Relaxed structures: SrHf0.25Ti0.75O3/Sr0.5Pb0.5TiO3 on SrTiO3(001)

Each layer is strained to the substrate's lattice, and an alloy is one ordered cell. In a superlattice, the layers' middles were held while the interfaces relaxed.

A superlattice of the two layers (Hf3O72Pb6Sr18Ti21), relaxed in r2SCAN:
120
Lattice="5.524 0 0 0 5.524 0 0.0001 -0.0014 47.6802" pbc="T T T"
Sr 2.765 0.01 1.931
Pb 0.014 2.792 1.94
O 2.753 2.763 1.94
O 0.003 5.51 1.933
Ti 5.523 0.008 3.924
O 1.501 1.26 3.916
O 4.236 1.471 3.911
Ti 2.762 2.766 3.904
O 1.289 4.053 3.918
O 4.025 4.264 3.912
O 5.521 0.001 5.893
O 2.766 2.762 5.894
Pb 5.522 2.763 5.892
Sr 2.761 5.523 5.895
Ti 0 0 7.876
O 4.035 1.272 7.877
O 1.302 1.459 7.874
Ti 2.762 2.762 7.876
O 4.222 4.064 7.877
O 1.489 4.251 7.874
O 0.002 -0.001 9.845
Sr 2.762 -0.001 9.845
Pb 0 2.761 9.845
O 2.759 2.761 9.845
Ti 0 -0.001 11.814
O 1.489 1.272 11.815
O 4.222 1.459 11.812
Ti 2.762 2.761 11.814
O 1.302 4.063 11.815
O 4.035 4.251 11.812
Sr 2.762 -0.001 13.782
O 5.522 -0.001 13.782
Pb 0 2.761 13.782
O 2.765 2.761 13.782
O 4.039 1.273 15.747
O 1.304 1.454 15.745
O 4.221 4.067 15.747
O 1.486 4.249 15.743
Ti 0 5.523 15.731
Ti 2.762 2.761 15.76
Pb 0 2.76 17.703
O 2.76 2.762 17.708
O 0.001 5.52 17.706
Sr 2.761 5.522 17.705
Ti 0 5.523 19.641
O 1.485 1.277 19.668
O 4.212 1.45 19.666
Ti 2.762 2.761 19.707
O 1.312 4.071 19.672
O 4.039 4.244 19.671
O 5.522 0.002 21.612
Pb 0 2.76 21.627
Sr 2.761 5.523 21.599
O 2.764 2.757 21.666
O 3.822 1.143 23.698
O 1.154 1.69 23.719
Ti 2.762 2.76 23.713
O 4.368 3.831 23.716
O 1.7 4.377 23.693
Hf 5.523 5.522 23.668
O 2.762 2.763 25.704
O 0 5.52 25.739
Sr 0 2.761 25.76
Sr 2.76 5.521 25.75
Ti 0 -0.001 27.669
O 1.464 1.299 27.676
O 4.225 1.464 27.677
Ti 2.762 2.761 27.685
O 1.299 4.058 27.679
O 4.06 4.223 27.68
O 0.002 0 29.611
Sr 2.763 -0.001 29.602
Sr 0.002 2.761 29.603
O 2.764 2.76 29.655
Hf 0 -0.001 31.667
O 3.827 1.147 31.667
O 1.148 1.696 31.667
Ti 2.762 2.761 31.667
O 4.376 3.826 31.667
O 1.697 4.375 31.667
O 0 -0.001 33.728
Sr 2.762 -0.001 33.738
Sr 0 2.761 33.738
O 2.762 2.761 33.689
Ti 0 -0.001 35.67
O 1.47 1.291 35.67
O 4.231 1.469 35.67
Ti 2.762 2.761 35.67
O 1.293 4.053 35.67
O 4.054 4.23 35.67
O 0 -0.001 37.612
Sr 2.762 -0.001 37.602
Sr 0 2.761 37.602
O 2.762 2.761 37.652
Hf 0 0 39.693
O 3.823 1.147 39.681
O 1.147 1.7 39.68
Ti 2.761 2.762 39.663
O 4.376 3.824 39.68
O 1.699 4.376 39.679
O 2.76 2.763 41.714
O 0 0.002 41.755
Sr 2.762 0 41.769
Sr 0 2.762 41.77
Ti 0.003 0 43.732
O 1.472 1.292 43.705
O 4.233 1.477 43.703
Ti 2.767 2.762 43.664
O 1.289 4.053 43.707
O 4.048 4.236 43.702
Sr 2.765 0.006 45.671
O 5.516 -0.001 45.669
Sr 0.007 2.771 45.676
O 2.763 2.759 45.671
O 4.035 1.268 47.625
O 1.288 1.455 47.618
Ti 2.779 2.783 47.61
O 4.223 4.048 47.62
O 1.473 4.233 47.618
Ti 0.011 0.027 47.654
